Relaxed surfaces of Sc6Al2O (Fm-3m)

Miller indices refer to the conventional cell with roughly a = 8.9 Å. A slab's termination, or an adsorbate's site, needn't be the most stable one. Unless it was free, the lattice is the bulk crystal's, which may come from another functional.

A (100) slab (12 Al, 6 O and 36 Sc atoms), relaxed in r2SCAN with the first 18 atoms held:
54
Lattice="6.233 0 0 0 12.5129 0 0 0 25.95" pbc="T T F"
Sc 0 0.013 11.885
Al 3.117 0.012 11.875
Al 0 3.14 11.876
Sc 3.117 3.138 11.866
Sc 0 6.27 11.885
Al 3.117 6.269 11.875
Al 0 9.396 11.876
Sc 3.117 9.395 11.866
O 0 0 14.083
Sc 1.551 1.558 14.082
Sc 4.682 1.558 14.082
Sc 1.551 4.699 14.084
Sc 4.682 4.699 14.084
O 0 6.256 14.083
Sc 1.551 7.814 14.082
Sc 4.682 7.814 14.082
Sc 1.551 10.955 14.084
Sc 4.682 10.955 14.084
Sc 0 0.017 7.302
Sc 0 6.273 7.302
Sc 3.117 3.138 7.454
Sc 3.117 9.395 7.454
Al 3.117 0.013 7.65
Al 0 3.141 7.646
Al 3.117 6.27 7.65
Al 0 9.397 7.646
Sc 1.553 1.576 9.602
Sc 4.68 1.576 9.602
Sc 1.556 4.7 9.599
Sc 4.677 4.7 9.599
Sc 1.553 7.832 9.602
Sc 4.68 7.832 9.602
Sc 1.556 10.957 9.599
Sc 4.677 10.957 9.599
O 3.117 3.139 9.662
O 3.117 9.395 9.662
Al 0 3.114 16.335
Sc 3.117 3.154 16.275
Sc 0 6.232 16.288
Al 3.117 6.251 16.345
Al 0 9.371 16.335
Sc 3.117 9.411 16.275
Sc 0 12.488 16.288
Al 3.117 12.508 16.345
Sc 1.574 1.576 18.442
Sc 4.659 1.576 18.442
Sc 1.574 7.833 18.442
Sc 4.659 7.833 18.442
Sc 1.569 4.654 18.451
Sc 4.664 4.654 18.451
Sc 1.569 10.911 18.451
Sc 4.664 10.911 18.451
O 3.117 3.099 18.569
O 3.117 9.356 18.569

A (111) slab (8 Al, 4 O and 24 Sc atoms), relaxed in r2SCAN:
36
Lattice="6.233 0 0 0 10.7959 0 0 0 25.1359" pbc="T T F"
O 0 7.21 7.819
Sc 1.549 6.293 8.64
Sc 4.684 6.293 8.64
Sc 0 9.014 8.641
Sc 1.592 0.94 8.704
Sc 4.641 0.94 8.704
Sc 3.117 3.536 8.7
Al 0 3.589 8.871
Al 3.117 9.016 8.895
Sc 0 1.796 11.274
Al 3.117 1.804 11.251
Sc 1.533 4.506 11.277
Sc 4.7 4.506 11.277
Al 0 7.207 11.298
Sc 3.117 7.204 11.261
Sc 1.579 9.892 11.281
Sc 4.654 9.892 11.281
O 0 3.599 12.568
O 3.117 8.997 12.568
Al 0 10.786 13.838
Sc 1.533 2.691 13.859
Sc 4.7 2.691 13.859
Sc 0 5.401 13.862
Al 3.117 5.394 13.885
Sc 1.579 8.101 13.855
Sc 4.654 8.101 13.855
Sc 3.117 10.789 13.875
Al 3.117 8.977 16.24
Al 0 3.608 16.265
Sc 3.117 3.662 16.436
Sc 1.592 6.257 16.432
Sc 4.641 6.257 16.432
Sc 1.549 0.904 16.496
Sc 4.684 0.904 16.496
Sc 0 8.98 16.495
O 0 10.783 17.317

A (311) slab (8 Al, 4 O and 24 Sc atoms, net moment 3.6 μB), relaxed in r2SCAN:
36
Lattice="6.233 0 0 3.1165 10.3928 0 0 0 24.2229" pbc="T T F"
Sc 6.233 3.175 7.423
Sc 4.74 7.975 7.59
Sc 7.726 7.975 7.59
Al 3.117 2.786 7.695
O 6.233 9.45 8.164
Sc 1.583 0.486 8.693
Sc 4.65 0.486 8.693
Sc 3.117 5.537 8.708
Al 6.233 5.742 8.887
Sc 1.556 3.295 10.105
Sc 4.677 3.295 10.105
Al 3.117 8.51 10.089
Sc 6.233 8.497 10.178
O 3.117 4.739 10.771
Al 3.117 0.941 11.429
Sc 6.233 0.925 11.439
Sc 4.649 6.145 11.418
Sc 7.817 6.145 11.418
Sc 3.117 3.805 12.784
Al 6.233 3.788 12.794
Sc 4.649 8.977 12.804
Sc 7.817 8.977 12.804
O 3.117 10.383 13.452
Sc 6.233 6.625 14.045
Sc 1.56 1.434 14.118
Sc 4.673 1.434 14.118
Al 3.117 6.612 14.134
Al 6.233 9.379 15.336
Sc 1.534 4.243 15.53
Sc 4.699 4.243 15.53
Sc 3.117 9.585 15.514
O 6.233 5.672 16.059
Al 6.233 1.943 16.528
Sc 4.74 7.147 16.633
Sc 7.726 7.147 16.633
Sc 3.117 1.555 16.8

A (331) slab (12 Al, 6 O and 36 Sc atoms, net moment 3.3 μB), relaxed in r2SCAN:
54
Lattice="6.233 0 0 3.1165 13.6276 0 0 0 26.0623" pbc="T T F"
Sc 3.117 5.597 7.46
Al 6.233 5.899 7.647
Sc 4.63 12.364 7.557
Sc 7.836 12.364 7.557
O 3.117 3.631 8.108
Sc 3.117 1.514 8.304
Sc 4.707 8.328 8.412
Sc 7.759 8.328 8.412
Al 6.233 1.256 8.55
Sc 1.505 3.92 9.414
Sc 4.728 3.92 9.414
Al 3.117 10.756 9.568
Sc 6.233 10.787 9.662
O 6.233 8.63 9.977
Al 3.117 6.495 10.423
Sc 6.233 6.505 10.458
Sc 4.656 13.304 10.495
Sc 7.81 13.304 10.495
Al 3.117 2.139 11.498
Sc 6.233 2.125 11.532
Sc 4.665 8.976 11.498
Sc 7.801 8.976 11.498
O 3.117 13.611 12.063
Sc 1.58 4.649 12.473
Sc 4.653 4.649 12.473
Sc 3.117 11.495 12.578
Al 6.233 11.49 12.566
Sc 3.117 7.165 13.485
Al 6.233 7.169 13.496
Sc 1.537 0.383 13.59
Sc 4.696 0.383 13.59
O 3.117 5.049 13.999
Sc 3.117 2.907 14.531
Al 6.233 2.893 14.564
Sc 4.665 9.683 14.565
Sc 7.801 9.683 14.565
Sc 1.577 5.356 15.568
Sc 4.656 5.356 15.568
Al 3.117 12.165 15.64
Sc 6.233 12.155 15.604
O 6.233 10.029 16.085
Sc 6.233 7.872 16.4
Al 3.117 7.904 16.494
Sc 1.611 1.112 16.648
Sc 4.622 1.112 16.648
Al 3.117 3.776 17.513
Sc 4.707 10.331 17.651
Sc 7.759 10.331 17.651
Sc 6.233 3.518 17.759
O 6.233 1.401 17.954
Al 6.233 12.76 18.416
Sc 1.603 6.296 18.505
Sc 4.63 6.296 18.505
Sc 3.117 13.063 18.603
